Relaxed crystal structures

CsPdSn (Pnma), relaxed in r2SCAN+rVV10:
{"group": "Pnma", "cell": {"a": 16.713, "b": 4.704, "c": 5.015}, "sites": [["Cs", "4c", 0.1728, 0.25, 0.1934], ["Pd", "4c", 0.0001, 0.25, 0.8257], ["Sn", "4c", 0.4396, 0.25, 0.1755]]}

YPdAg (Cmcm), relaxed in r2SCAN+rVV10:
{"group": "Cmcm", "cell": {"a": 4.52, "b": 9.523, "c": 5.607}, "sites": [["Y", "4c", 0, 0.3033, 0.25], ["Pd", "4c", 0, 0.6098, 0.25], ["Ag", "4a", 0, 0, 0]]}

YPdAg (Pnma), relaxed in r2SCAN+rVV10:
{"group": "Pnma", "cell": {"a": 7.159, "b": 3.94, "c": 8.611}, "sites": [["Y", "4c", 0.0618, 0.25, 0.6898], ["Pd", "4c", 0.2275, 0.25, 0.3767], ["Ag", "4c", 0.1241, 0.25, 0.0659]]}

PdSnAs (P21/c), relaxed in r2SCAN+rVV10:
{"group": "P2_1/c", "cell": {"a": 6.57, "b": 6.488, "c": 6.575, "beta": 120.17}, "sites": [["Pd", "4e", 0.2225, 0.011, 0.4981], ["Sn", "4e", 0.3377, 0.635, 0.6856], ["As", "4e", 0.1594, 0.1323, 0.8258]]}

NiPdTe (Pnma), relaxed in r2SCAN+rVV10:
{"group": "Pnma", "cell": {"a": 8.338, "b": 3.777, "c": 6.245}, "sites": [["Ni", "4c", 0.1056, 0.25, 0.0119], ["Pd", "4c", 0.4149, 0.25, 0.8469], ["Te", "4c", 0.3433, 0.25, 0.2621]]}

MgPdBi (F-43m), relaxed in r2SCAN+rVV10:
{"group": "F-43m", "cell": {"a": 6.434}, "sites": [["Mg", "4a", 0, 0, 0], ["Pd", "4c", 0.25, 0.25, 0.25], ["Bi", "4b", 0.5, 0.5, 0.5]]}

MgPdAl (Imma), relaxed in r2SCAN+rVV10:
{"group": "Imma", "cell": {"a": 5.177, "b": 5.432, "c": 7.006}, "sites": [["Mg", "4e", 0, 0.25, 0.6335], ["Pd", "4a", 0, 0, 0], ["Al", "4c", 0.25, 0.25, 0.25]]}

MgPdAl (Pnma), relaxed in r2SCAN+rVV10:
{"group": "Pnma", "cell": {"a": 5.963, "b": 4.15, "c": 7.984}, "sites": [["Mg", "4c", 0.0473, 0.25, 0.6682], ["Pd", "4c", 0.2599, 0.25, 0.349], ["Al", "4c", 0.1491, 0.25, 0.0388]]}

LiPdSn (P4/nmm), relaxed in r2SCAN+rVV10:
{"group": "P4/nmm", "origin": 2, "cell": {"a": 4.289, "c": 6.241}, "sites": [["Li", "2c", 0.25, 0.25, 0.7129], ["Pd", "2a", 0.75, 0.25, 0], ["Sn", "2c", 0.25, 0.25, 0.256]]}

PdAgTl (P63/mmc), relaxed in r2SCAN+rVV10:
{"group": "P6_3/mmc", "cell": {"a": 4.712, "c": 5.679}, "sites": [["Pd", "2c", "1/3", "2/3", 0.25], ["Ag", "2a", 0, 0, 0], ["Tl", "2d", "1/3", "2/3", 0.75]]}
